Relaxed crystal structures

Au2AlBS4 (I-4), relaxed in r2SCAN+rVV10:
{"group": "I-4", "cell": {"a": 5.439, "c": 9.8}, "sites": [["Au", "2a", 0, 0, 0], ["Au", "2c", 0, 0.5, 0.25], ["Al", "2b", 0, 0, 0.5], ["B", "2d", 0, 0.5, 0.75], ["S", "8g", 0.1886, 0.2781, 0.6366]]}

Au2GaBS4 (I-4), relaxed in r2SCAN+rVV10:
{"group": "I-4", "cell": {"a": 5.463, "c": 9.788}, "sites": [["Au", "2a", 0, 0, 0], ["Au", "2c", 0, 0.5, 0.25], ["Ga", "2b", 0, 0, 0.5], ["B", "2d", 0, 0.5, 0.75], ["S", "8g", 0.1919, 0.2802, 0.6379]]}
